Relaxed structures from a DFT study of the CsCl-type RuAl(110) / 28.6 O atoms per nm² / CsCl-type RuAl(110) junction

They can include metastable forms and reference structures, such as a clean host or a free molecule. Learned potentials proposed many of the starting structures, and made any amorphous part.

The stack (Al58O18Ru58), relaxed in r2SCAN under constraints:
134
Lattice="7.3069 0 0 2.4356 8.6113 0 0 0 39" pbc="T T F"
Ru 3.653 0 6.5
Al 6.089 0.861 6.5
Ru 1.218 1.722 6.5
Al 3.653 2.583 6.5
Ru 6.089 3.445 6.5
Al 1.218 4.306 6.5
Ru 3.653 5.167 6.5
Al 6.089 6.028 6.5
Ru 8.525 6.889 6.5
Al 3.653 7.75 6.5
Ru 0 0 8.609
Al 2.436 0.861 8.609
Ru 4.871 1.722 8.609
Al 7.307 2.583 8.609
Ru 2.436 3.445 8.609
Al 4.871 4.306 8.609
Ru 7.307 5.167 8.609
Al 2.436 6.028 8.609
Ru 4.871 6.889 8.609
Al 7.307 7.75 8.609
Ru 3.651 0.004 10.728
Al 6.099 0.849 10.678
Ru 1.219 1.72 10.726
Al 3.642 2.591 10.678
Ru 6.084 3.449 10.716
Al 1.224 4.3 10.689
Ru 3.651 5.168 10.727
Al 6.086 6.033 10.694
Ru 8.53 6.881 10.729
Al 3.665 7.739 10.708
Al 7.285 2.596 12.73
Al 7.296 7.748 12.744
Al 2.403 0.848 12.784
Al 4.861 4.32 12.754
Al 2.465 6.033 12.791
Ru 7.299 0.005 12.903
Ru 4.847 1.719 12.858
Ru 2.429 3.454 12.947
Ru 7.333 5.166 12.943
Ru 4.914 6.848 12.998
Ru 1.116 1.787 14.838
Ru 6.028 3.469 14.813
Ru 3.671 5.146 14.93
Ru 8.521 6.97 14.871
Ru 6.063 8.535 14.87
Ru 6.024 0.88 14.962
Ru 3.685 2.464 14.967
Ru 8.504 4.32 15.047
Ru 3.664 7.733 15.094
Ru 6.31 5.885 15.171
Al 2.392 1.338 16.969
Al 4.361 3.842 17.089
Al 2.189 5.873 17.138
Al 6.681 2.055 17.214
Al 4.884 7.022 17.202
Al 7.502 7.963 17.245
O 6.525 6.291 17.455
O 5.98 3.618 17.834
O 5.568 8.585 17.922
O 5.499 0.971 17.972
O 0.963 1.857 17.966
O 3.901 5.55 17.996
O 3.367 2.631 18.075
O 1.303 4.588 18.075
O 8.918 7.243 18.143
Al 6.92 4.894 18.667
Al 1.825 3.07 19.034
Al 4.198 1.189 19.238
Al 4.029 5.622 19.823
Al 8.973 7.757 19.885
O 5.794 5.616 19.964
O 3.481 7.256 20.101
O 7.172 8.272 20.069
O 7.702 3.55 20.16
O 2.587 1.587 20.272
O 2.942 4.243 20.319
O 5.029 2.415 20.373
O 7.225 0.71 20.654
O 8.286 6.218 20.707
Al 1.608 0.141 21.066
Al 6.647 2.341 21.118
Al 6.59 6.892 21.072
Al 3.615 2.787 21.408
Al 1.374 4.624 21.385
Ru 5.102 7.516 23.08
Ru 0.196 0.695 23.414
Ru 7.701 3.263 23.397
Al 5.289 4.97 23.428
Ru 2.78 1.423 23.471
Ru 5.204 2.459 23.509
Ru 2.834 4.185 23.459
Ru 7.613 5.918 23.456
Al 2.68 6.76 23.482
Ru 7.401 8.533 23.525
Ru 1.609 2.466 25.495
Ru 6.5 4.198 25.537
Ru 4.016 5.958 25.512
Al 6.399 6.792 25.507
Ru 8.801 7.694 25.534
Al 3.949 8.484 25.481
Ru 3.989 0.829 25.601
Al 6.471 1.638 25.572
Al 4.042 3.415 25.582
Al 1.588 5.095 25.551
Ru 0.377 0.788 27.625
Ru 5.229 2.5 27.635
Ru 2.781 4.226 27.637
Ru 7.654 5.951 27.626
Ru 5.25 7.721 27.605
Al 2.777 1.679 27.733
Al 7.657 3.376 27.686
Al 5.212 5.111 27.672
Al 2.814 6.807 27.671
Al 7.701 8.521 27.715
Ru 4.009 0.785 29.76
Al 6.445 1.646 29.76
Ru 1.574 2.507 29.76
Al 4.009 3.368 29.76
Ru 6.445 4.23 29.76
Al 1.574 5.091 29.76
Ru 4.009 5.952 29.76
Al 6.445 6.813 29.76
Ru 8.881 7.674 29.76
Al 4.009 8.535 29.76
Ru 0.356 0.785 31.869
Al 2.792 1.646 31.869
Ru 5.227 2.507 31.869
Al 7.663 3.368 31.869
Ru 2.792 4.23 31.869
Al 5.227 5.091 31.869
Ru 7.663 5.952 31.869
Al 2.792 6.813 31.869
Ru 5.227 7.674 31.869
Al 7.663 8.535 31.869

The stack (Al58O18Ru58), relaxed in r2SCAN under constraints:
134
Lattice="7.3069 0 0 2.4356 8.6113 0 0 0 39" pbc="T T F"
Ru 3.653 0 6.5
Al 6.089 0.861 6.5
Ru 1.218 1.722 6.5
Al 3.653 2.583 6.5
Ru 6.089 3.445 6.5
Al 1.218 4.306 6.5
Ru 3.653 5.167 6.5
Al 6.089 6.028 6.5
Ru 8.525 6.889 6.5
Al 3.653 7.75 6.5
Ru 0 0 8.609
Al 2.436 0.861 8.609
Ru 4.871 1.722 8.609
Al 7.307 2.583 8.609
Ru 2.436 3.445 8.609
Al 4.871 4.306 8.609
Ru 7.307 5.167 8.609
Al 2.436 6.028 8.609
Ru 4.871 6.889 8.609
Al 7.307 7.75 8.609
Ru 3.659 0.007 10.725
Al 6.082 0.867 10.672
Ru 1.215 1.724 10.725
Al 3.649 2.581 10.685
Ru 6.087 3.434 10.716
Al 8.517 4.314 10.697
Ru 3.648 5.148 10.728
Al 6.096 6.021 10.699
Ru 8.527 6.904 10.733
Al 3.663 7.738 10.684
Al 2.423 0.865 12.757
Al 7.318 2.594 12.77
Al 4.93 4.319 12.76
Al 2.43 6.023 12.784
Al 7.258 7.729 12.788
Ru 7.255 0.022 12.873
Ru 4.861 1.748 12.913
Ru 7.381 5.119 12.906
Ru 4.824 6.905 12.853
Ru 2.471 3.439 12.955
Ru 1.207 1.701 14.843
Ru 6.147 3.451 14.861
Ru 3.761 5.156 14.863
Al 6.065 6.035 14.934
Ru 8.427 6.825 14.904
Ru 3.482 7.712 14.946
Ru 5.97 8.576 14.869
Ru 6.021 0.843 14.974
Ru 3.657 2.521 15.037
Ru 1.384 4.236 15.122
Al 7.323 8.061 16.988
Al 6.895 2.05 17.145
Al 4.707 3.999 17.125
Al 2.65 6.059 17.136
Al 1.864 0.227 17.199
O 1.72 4.5 17.615
O 6.401 3.718 17.725
O 1.208 1.792 17.859
O 3.075 7.712 17.866
O 3.449 0.011 17.956
O 3.836 2.715 18.023
O 4.197 5.47 17.977
O 5.878 0.78 18.05
O 7.936 6.738 18.086
Al 7.465 5.004 18.467
Al 2.196 3.05 18.718
Al 4.348 1.236 19.006
Al 9.122 7.933 19.181
Al 4.194 5.898 19.709
O 8.185 3.925 19.894
O 6.167 5.399 19.884
O 2.408 6.424 20.032
O 2.872 1.711 20.114
O 7.522 8.39 20.233
O 0.225 0.524 20.315
O 3.481 4.29 20.347
O 5.447 2.418 20.424
O 4.88 7.418 20.514
Al 6.582 3.882 20.929
Al 1.835 0.428 21.042
Al 6.569 6.971 20.998
Al 1.928 5.035 21.076
Al 3.819 2.833 21.349
Al 6.134 0.942 21.358
Ru 7.628 5.713 22.983
Ru 2.695 1.343 23.314
Ru 7.519 3.163 23.28
Ru 5.267 4.728 23.288
Ru 5.015 7.314 23.345
Ru 7.411 8.266 23.307
Ru 0.242 0.479 23.439
Ru 2.699 3.963 23.369
Al 2.654 6.547 23.37
Ru 5.147 2.176 23.492
Ru 3.838 0.446 25.402
Ru 1.425 2.182 25.389
Ru 6.324 3.873 25.396
Al 1.447 4.78 25.448
Ru 3.897 5.596 25.408
Al 6.293 6.46 25.401
Ru 8.69 7.337 25.395
Al 6.325 1.271 25.534
Al 3.849 3.049 25.512
Al 3.847 8.167 25.494
Ru 5.077 2.161 27.537
Ru 2.629 3.887 27.546
Ru 7.495 5.588 27.515
Ru 5.1 7.345 27.532
Ru 0.219 0.438 27.556
Al 2.637 1.315 27.598
Al 7.518 3.013 27.603
Al 5.055 4.758 27.587
Al 2.641 6.466 27.577
Al 7.537 8.176 27.588
Ru 3.861 0.441 29.662
Al 6.297 1.302 29.662
Ru 1.426 2.163 29.662
Al 3.861 3.024 29.662
Ru 6.297 3.886 29.662
Al 1.426 4.747 29.662
Ru 3.861 5.608 29.662
Al 6.297 6.469 29.662
Ru 8.733 7.33 29.662
Al 3.861 8.191 29.662
Ru 0.208 0.441 31.772
Al 2.644 1.302 31.772
Ru 5.079 2.163 31.772
Al 7.515 3.024 31.772
Ru 2.644 3.886 31.772
Al 5.079 4.747 31.772
Ru 7.515 5.608 31.772
Al 2.644 6.469 31.772
Ru 5.079 7.33 31.772
Al 7.515 8.191 31.772

The stack (Al58O18Ru58), relaxed in r2SCAN under constraints:
134
Lattice="7.3069 0 0 2.4356 8.6113 0 0 0 39" pbc="T T F"
Ru 3.653 0 6.5
Al 6.089 0.861 6.5
Ru 1.218 1.722 6.5
Al 3.653 2.583 6.5
Ru 6.089 3.445 6.5
Al 1.218 4.306 6.5
Ru 3.653 5.167 6.5
Al 6.089 6.028 6.5
Ru 8.525 6.889 6.5
Al 3.653 7.75 6.5
Ru 0 0 8.609
Al 2.436 0.861 8.609
Ru 4.871 1.722 8.609
Al 7.307 2.583 8.609
Ru 2.436 3.445 8.609
Al 4.871 4.306 8.609
Ru 7.307 5.167 8.609
Al 2.436 6.028 8.609
Ru 4.871 6.889 8.609
Al 7.307 7.75 8.609
Ru 3.66 0.007 10.735
Al 6.079 0.876 10.67
Ru 1.221 1.722 10.739
Al 3.658 2.571 10.674
Ru 6.075 3.446 10.713
Al 8.505 4.322 10.689
Ru 3.648 5.146 10.732
Al 6.097 6.03 10.693
Ru 8.542 6.914 10.742
Al 3.684 7.732 10.682
Al 7.273 2.624 12.741
Al 2.42 0.858 12.807
Al 4.913 4.326 12.796
Al 2.452 6.017 12.796
Al 7.272 7.729 12.799
Ru 7.278 0.013 12.852
Ru 4.859 1.724 12.903
Ru 2.469 3.439 12.879
Ru 7.348 5.153 12.88
Ru 4.848 6.905 12.876
Ru 1.047 1.807 14.868
Ru 6.083 3.403 14.883
Ru 3.73 5.227 14.892
Ru 8.5 6.799 14.929
Ru 6.012 8.559 14.913
Ru 6.083 0.717 14.951
Ru 3.576 2.578 14.983
Ru 1.357 4.214 14.99
Al 6.138 5.969 15.029
Ru 3.56 7.824 14.956
Al 2.415 1.174 16.987
Al 6.718 1.971 17.215
Al 4.449 3.831 17.166
Al 2.289 5.776 17.189
Al 7.552 7.805 17.196
O 3.988 5.489 17.787
O 6.627 6.303 17.753
O 5.495 0.868 17.9
O 6.087 3.559 17.857
O 0.996 1.766 17.973
O 3.434 2.555 18.079
O 1.419 4.501 18.118
O 9.1 7.246 18.055
O 5.483 8.524 18.124
Al 5.046 6.787 18.529
Al 7.055 4.816 18.739
Al 1.887 2.963 19.013
Al 4.241 1.106 19.211
Al 9.084 7.685 19.778
O 3.759 7.188 19.927
O 5.797 5.677 19.974
O 7.282 8.211 20.07
O 7.773 3.477 20.165
O 2.642 1.576 20.294
O 5.099 2.302 20.367
O 8.42 6.121 20.527
O 7.322 0.591 20.607
O 3.092 4.26 20.591
Al 4.243 5.706 21.003
Al 1.704 0.122 21.075
Al 6.704 2.222 21.104
Al 6.83 6.852 21.153
Al 3.713 2.694 21.441
Al 1.407 4.581 21.395
Ru 5.062 7.266 22.979
Ru 0.189 0.56 23.449
Ru 7.536 3.212 23.382
Ru 5.268 4.712 23.386
Ru 2.754 1.217 23.451
Ru 2.767 3.969 23.519
Ru 7.646 5.765 23.485
Al 2.691 6.595 23.478
Ru 7.396 8.315 23.508
Ru 5.189 2.171 23.564
Ru 1.54 2.277 25.464
Ru 6.43 4.011 25.529
Ru 4.008 5.732 25.484
Al 6.372 6.634 25.53
Ru 8.798 7.482 25.54
Al 3.936 8.294 25.497
Ru 3.944 0.631 25.588
Al 6.446 1.414 25.627
Al 3.977 3.184 25.614
Al 1.562 4.887 25.595
Ru 7.605 5.732 27.63
Ru 5.194 7.499 27.618
Ru 0.337 0.571 27.652
Al 2.737 1.469 27.726
Ru 5.197 2.309 27.652
Al 7.638 3.154 27.705
Ru 2.75 4.025 27.656
Al 5.168 4.91 27.693
Al 2.762 6.599 27.69
Al 7.648 8.315 27.718
Ru 3.972 0.583 29.771
Al 6.408 1.444 29.771
Ru 1.537 2.305 29.771
Al 3.972 3.166 29.771
Ru 6.408 4.027 29.771
Al 1.537 4.888 29.771
Ru 3.972 5.749 29.771
Al 6.408 6.611 29.771
Ru 8.844 7.472 29.771
Al 3.972 8.333 29.771
Ru 0.319 0.583 31.88
Al 2.755 1.444 31.88
Ru 5.19 2.305 31.88
Al 7.626 3.166 31.88
Ru 2.755 4.027 31.88
Al 5.19 4.888 31.88
Ru 7.626 5.749 31.88
Al 2.755 6.611 31.88
Ru 5.19 7.472 31.88
Al 7.626 8.333 31.88

The stack (Al58O18Ru58), relaxed in r2SCAN under constraints:
134
Lattice="7.3069 0 0 2.4356 8.6113 0 0 0 39" pbc="T T F"
Ru 3.653 0 6.5
Al 6.089 0.861 6.5
Ru 1.218 1.722 6.5
Al 3.653 2.583 6.5
Ru 6.089 3.445 6.5
Al 1.218 4.306 6.5
Ru 3.653 5.167 6.5
Al 6.089 6.028 6.5
Ru 8.525 6.889 6.5
Al 3.653 7.75 6.5
Ru 0 0 8.609
Al 2.436 0.861 8.609
Ru 4.871 1.722 8.609
Al 7.307 2.583 8.609
Ru 2.436 3.445 8.609
Al 4.871 4.306 8.609
Ru 7.307 5.167 8.609
Al 2.436 6.028 8.609
Ru 4.871 6.889 8.609
Al 7.307 7.75 8.609
Ru 3.66 0.002 10.723
Al 6.075 0.876 10.672
Ru 1.209 1.716 10.73
Al 3.671 2.557 10.654
Ru 6.069 3.457 10.732
Al 8.5 4.323 10.662
Al 6.085 6.037 10.688
Ru 8.549 6.907 10.748
Al 3.678 7.728 10.682
Ru 3.652 5.137 10.766
Al 2.43 0.847 12.764
Al 7.271 2.611 12.758
Ru 2.46 3.4 12.789
Ru 7.346 5.155 12.843
Al 7.284 7.743 12.781
Ru 7.287 0.007 12.853
Ru 4.869 1.75 12.918
Al 4.907 4.341 12.898
Al 2.465 6.003 12.852
Ru 4.835 6.908 12.884
Ru 1.24 1.863 14.831
Ru 3.659 0.083 14.853
Ru 3.652 2.828 14.928
Ru 6.244 3.465 14.944
Ru 1.48 4.342 14.872
Al 6.13 6.056 14.9
Ru 8.497 6.876 14.893
Ru 6.198 0.799 14.983
Ru 3.585 7.938 14.978
Ru 3.764 5.432 15.472
Al 2.73 1.241 16.981
Al 7.383 8.068 17.047
Al 6.998 1.708 17.252
Al 4.745 3.856 17.262
Al 2.097 5.896 17.373
Al 4.599 6.77 17.554
O 6.468 3.367 17.707
O 7.685 6.445 17.715
O 5.665 8.229 17.724
O 1.289 1.621 18.045
O 3.648 2.593 18.01
O 5.819 0.633 18.138
O 1.604 4.452 18.343
Al 7.167 4.895 18.487
O 5.231 5.278 18.482
O 3.084 6.956 18.496
Al 2.152 2.913 18.919
Al 5.489 0.595 19.862
Al 5.249 5.213 20.317
O 7.002 5.157 20.293
Al 2.973 7.249 20.299
O 8.493 7.681 20.434
O 1.779 2.912 20.628
O 4.753 6.827 20.615
O 6.335 1.935 20.689
O 3.988 0.915 20.76
O 4.319 3.834 20.876
O 1.162 0.225 21.078
O 2.33 5.697 21.106
Al 7.924 6.266 21.422
Al 0.612 1.856 21.527
Al 5.307 8.293 21.55
Al 4.894 2.309 21.745
Al 2.682 4.075 21.708
Ru 6.49 6.944 23.504
Ru 1.512 0.223 23.823
Ru 4.1 0.883 23.844
Ru 1.559 2.87 23.777
Ru 6.616 4.414 23.762
Al 4.084 6.245 23.85
Ru 6.492 1.891 23.905
Ru 4.12 3.634 23.881
Ru 1.731 5.43 23.876
Ru 8.741 8.012 23.903
Ru 2.888 1.961 25.849
Ru 7.79 3.718 25.888
Ru 5.369 5.423 25.872
Al 7.749 6.306 25.906
Ru 2.849 7.169 25.922
Al 5.28 7.982 25.882
Ru 5.302 0.311 25.98
Al 0.476 1.112 25.99
Al 5.325 2.877 25.991
Al 2.924 4.577 25.97
Ru 1.69 0.263 28.027
Ru 6.551 1.999 28.023
Ru 4.103 3.717 28.035
Ru 1.655 5.419 28.015
Ru 6.554 7.192 27.991
Al 4.089 1.162 28.111
Al 1.684 2.843 28.084
Al 6.524 4.598 28.073
Al 4.116 6.292 28.071
Al 9.01 8.002 28.102
Ru 5.327 0.272 30.15
Al 0.456 1.133 30.15
Ru 2.891 1.994 30.15
Al 5.327 2.855 30.15
Ru 7.762 3.716 30.15
Al 2.891 4.577 30.15
Ru 5.327 5.439 30.15
Al 7.762 6.3 30.15
Ru 2.891 7.161 30.15
Al 5.327 8.022 30.15
Ru 1.673 0.272 32.259
Al 4.109 1.133 32.259
Ru 6.545 1.994 32.259
Al 1.673 2.855 32.259
Ru 4.109 3.716 32.259
Al 6.545 4.577 32.259
Ru 1.673 5.439 32.259
Al 4.109 6.3 32.259
Ru 6.545 7.161 32.259
Al 8.98 8.022 32.259

The stack (Al58O18Ru58), relaxed in r2SCAN under constraints:
134
Lattice="7.3069 0 0 2.4356 8.6113 0 0 0 39" pbc="T T F"
Ru 3.653 0 6.5
Al 6.089 0.861 6.5
Ru 1.218 1.722 6.5
Al 3.653 2.583 6.5
Ru 6.089 3.445 6.5
Al 1.218 4.306 6.5
Ru 3.653 5.167 6.5
Al 6.089 6.028 6.5
Ru 8.525 6.889 6.5
Al 3.653 7.75 6.5
Ru 0 0 8.609
Al 2.436 0.861 8.609
Ru 4.871 1.722 8.609
Al 7.307 2.583 8.609
Ru 2.436 3.445 8.609
Al 4.871 4.306 8.609
Ru 7.307 5.167 8.609
Al 2.436 6.028 8.609
Ru 4.871 6.889 8.609
Al 7.307 7.75 8.609
Al 6.084 0.868 10.693
Ru 1.223 1.729 10.728
Al 3.66 2.578 10.687
Ru 6.082 3.447 10.729
Al 8.523 4.309 10.681
Ru 3.665 5.162 10.737
Al 6.107 6.017 10.678
Ru 8.522 6.894 10.725
Al 3.648 7.756 10.666
Ru 6.089 8.607 10.744
Al 7.282 2.58 12.744
Al 2.425 6.027 12.731
Al 2.411 0.87 12.773
Al 4.881 4.295 12.816
Al 7.332 7.749 12.802
Ru 4.841 1.732 12.944
Ru 2.433 3.441 12.926
Ru 7.322 5.149 12.931
Ru 4.883 6.88 12.861
Ru 2.445 8.594 12.895
Ru 3.644 0.129 14.909
Ru 1.137 1.72 14.878
Ru 6.123 3.412 14.913
Ru 3.59 5.289 14.881
Ru 6.119 6.168 14.93
Ru 8.612 6.809 14.904
Ru 6.064 0.752 15.017
Ru 3.773 7.749 14.964
Ru 3.605 2.73 15.054
Ru 1.29 4.175 15.058
Al 5.296 4.785 16.878
Al 2.353 1.174 17.019
Al 7.289 7.632 17.194
Al 6.412 1.957 17.275
Al 2.219 5.401 17.341
O 6.417 6.015 17.883
O 8.936 7.026 17.871
O 5.571 8.371 17.878
O 3.894 5.177 18.042
O 0.713 1.366 18.122
O 5.837 3.492 18.169
O 1.225 4.186 18.22
O 5.521 0.623 18.307
O 3.221 2.28 18.303
Al 5.125 6.817 18.977
Al 9.529 8.384 18.968
Al 1.657 2.668 19.238
Al 7.065 4.711 19.159
Al 3.933 0.808 19.334
Al 4.323 3.85 19.327
O 3.649 7.508 19.64
O 5.435 5.225 20.076
O 6.302 7.755 20.119
O 7.539 3.188 20.337
O 4.808 2.262 20.392
O 2.782 3.809 20.384
O 2.379 1.296 20.462
O 7.91 5.696 20.481
O 7.008 0.49 20.657
Al 3.826 8.475 21.191
Al 6.428 2.047 21.294
Al 6.468 6.443 21.326
Al 1.328 4.413 21.465
Al 3.372 2.462 21.597
Ru 4.807 7.185 23.269
Ru 7.267 0.368 23.536
Ru 7.497 2.931 23.549
Al 5.039 4.613 23.533
Al 2.393 6.437 23.523
Ru 2.533 1.087 23.602
Ru 4.974 2.101 23.6
Ru 2.575 3.857 23.581
Ru 7.36 5.555 23.567
Ru 7.163 8.18 23.613
Ru 1.359 2.093 25.638
Ru 3.752 5.592 25.615
Al 6.139 6.423 25.628
Ru 8.549 7.323 25.637
Al 3.695 8.112 25.594
Ru 3.736 0.452 25.71
Al 6.213 1.263 25.688
Al 3.792 3.043 25.697
Ru 6.238 3.818 25.654
Al 8.642 4.73 25.683
Ru 0.124 0.417 27.738
Ru 7.396 5.582 27.738
Ru 4.992 7.345 27.722
Ru 4.975 2.125 27.751
Al 7.401 3.008 27.808
Ru 2.528 3.852 27.755
Al 4.953 4.74 27.786
Al 2.556 6.434 27.784
Al 7.448 8.147 27.826
Al 2.531 1.301 27.853
Ru 3.759 0.417 29.876
Al 6.195 1.278 29.876
Ru 1.323 2.139 29.876
Al 3.759 3 29.876
Ru 6.195 3.861 29.876
Al 8.63 4.722 29.876
Ru 3.759 5.583 29.876
Al 6.195 6.445 29.876
Ru 8.63 7.306 29.876
Al 3.759 8.167 29.876
Ru 7.412 0.417 31.986
Al 2.541 1.278 31.986
Ru 4.977 2.139 31.986
Al 7.412 3 31.986
Ru 2.541 3.861 31.986
Al 4.977 4.722 31.986
Ru 7.412 5.583 31.986
Al 2.541 6.445 31.986
Ru 4.977 7.306 31.986
Al 7.412 8.167 31.986

The stack (Al58O18Ru58), relaxed in r2SCAN under constraints:
134
Lattice="7.3069 0 0 2.4356 8.6113 0 0 0 39" pbc="T T F"
Ru 3.653 0 6.5
Al 6.089 0.861 6.5
Ru 1.218 1.722 6.5
Al 3.653 2.583 6.5
Ru 6.089 3.445 6.5
Al 1.218 4.306 6.5
Ru 3.653 5.167 6.5
Al 6.089 6.028 6.5
Ru 8.525 6.889 6.5
Al 3.653 7.75 6.5
Ru 0 0 8.609
Al 2.436 0.861 8.609
Ru 4.871 1.722 8.609
Al 7.307 2.583 8.609
Ru 2.436 3.445 8.609
Al 4.871 4.306 8.609
Ru 7.307 5.167 8.609
Al 2.436 6.028 8.609
Ru 4.871 6.889 8.609
Al 7.307 7.75 8.609
Ru 3.659 0.001 10.72
Al 6.076 0.876 10.675
Ru 1.21 1.716 10.732
Al 3.672 2.556 10.655
Ru 6.07 3.455 10.733
Al 8.501 4.322 10.659
Al 6.082 6.037 10.688
Ru 8.545 6.906 10.746
Al 3.674 7.729 10.684
Ru 3.65 5.136 10.766
Al 2.438 0.84 12.766
Al 7.279 2.607 12.764
Ru 2.46 3.401 12.792
Ru 7.352 5.152 12.833
Al 7.277 7.749 12.783
Ru 7.28 0.008 12.857
Ru 4.869 1.753 12.921
Al 4.912 4.343 12.892
Al 2.462 6.008 12.852
Ru 4.831 6.908 12.883
Ru 1.274 1.844 14.836
Ru 3.658 0.08 14.858
Ru 3.664 2.856 14.93
Ru 6.257 3.471 14.947
Ru 1.47 4.338 14.872
Al 6.137 6.055 14.879
Ru 8.486 6.883 14.878
Ru 6.202 0.823 14.989
Ru 3.57 7.939 14.984
Ru 3.746 5.437 15.392
Al 2.812 1.347 16.986
Al 7.492 8.139 17.059
Al 7.08 1.755 17.258
Al 4.852 3.934 17.279
Al 2.168 5.93 17.402
Al 4.708 6.852 17.509
O 5.76 8.327 17.646
O 6.542 3.381 17.718
O 7.8 6.536 17.724
O 3.711 2.691 18.003
O 1.371 1.672 18.052
O 5.928 0.674 18.162
O 5.389 5.399 18.233
O 1.616 4.515 18.358
Al 7.143 4.993 18.528
O 3.207 7.001 18.458
Al 2.207 2.995 18.905
Al 5.718 0.565 19.893
O 7.154 5.172 20.341
Al 3.218 7.179 20.27
O 8.744 7.657 20.44
O 1.997 2.887 20.636
O 4.972 6.773 20.565
O 6.554 1.889 20.746
O 4.214 0.87 20.795
O 1.383 0.18 21.08
O 2.561 5.636 21.074
O 4.601 3.846 21.152
Al 5.653 5.32 21.289
Al 8.193 6.243 21.396
Al 0.845 1.806 21.54
Al 5.509 8.239 21.519
Al 2.868 4.033 21.739
Al 5.113 2.214 21.812
Ru 6.615 6.735 23.406
Ru 1.723 2.738 23.809
Ru 6.791 4.233 23.814
Ru 1.668 0.09 23.852
Ru 4.261 0.705 23.868
Ru 4.267 3.481 23.941
Ru 1.875 5.29 23.92
Al 4.224 6.117 23.919
Ru 8.89 7.834 23.927
Ru 6.651 1.717 23.962
Ru 3.057 1.808 25.878
Ru 7.952 3.553 25.941
Ru 5.53 5.264 25.915
Al 7.899 6.165 25.946
Al 5.449 7.829 25.906
Ru 5.465 0.16 26.006
Al 0.646 0.955 26.034
Al 5.487 2.722 26.032
Al 3.084 4.423 26.015
Ru 3.009 7.021 25.965
Ru 6.711 7.036 28.032
Ru 1.855 0.106 28.066
Al 4.253 1.005 28.144
Ru 6.715 1.845 28.066
Al 1.85 2.686 28.123
Ru 4.266 3.56 28.078
Al 6.687 4.443 28.115
Ru 1.816 5.266 28.052
Al 4.278 6.136 28.11
Al 9.167 7.851 28.14
Ru 5.49 0.117 30.189
Al 0.618 0.978 30.189
Ru 3.054 1.839 30.189
Al 5.49 2.7 30.189
Ru 7.925 3.561 30.189
Al 3.054 4.422 30.189
Ru 5.49 5.283 30.189
Al 7.925 6.144 30.189
Ru 3.054 7.006 30.189
Al 5.49 7.867 30.189
Ru 1.836 0.117 32.299
Al 4.272 0.978 32.299
Ru 6.707 1.839 32.299
Al 1.836 2.7 32.299
Ru 4.272 3.561 32.299
Al 6.707 4.422 32.299
Ru 1.836 5.283 32.299
Al 4.272 6.144 32.299
Ru 6.707 7.006 32.299
Al 9.143 7.867 32.299
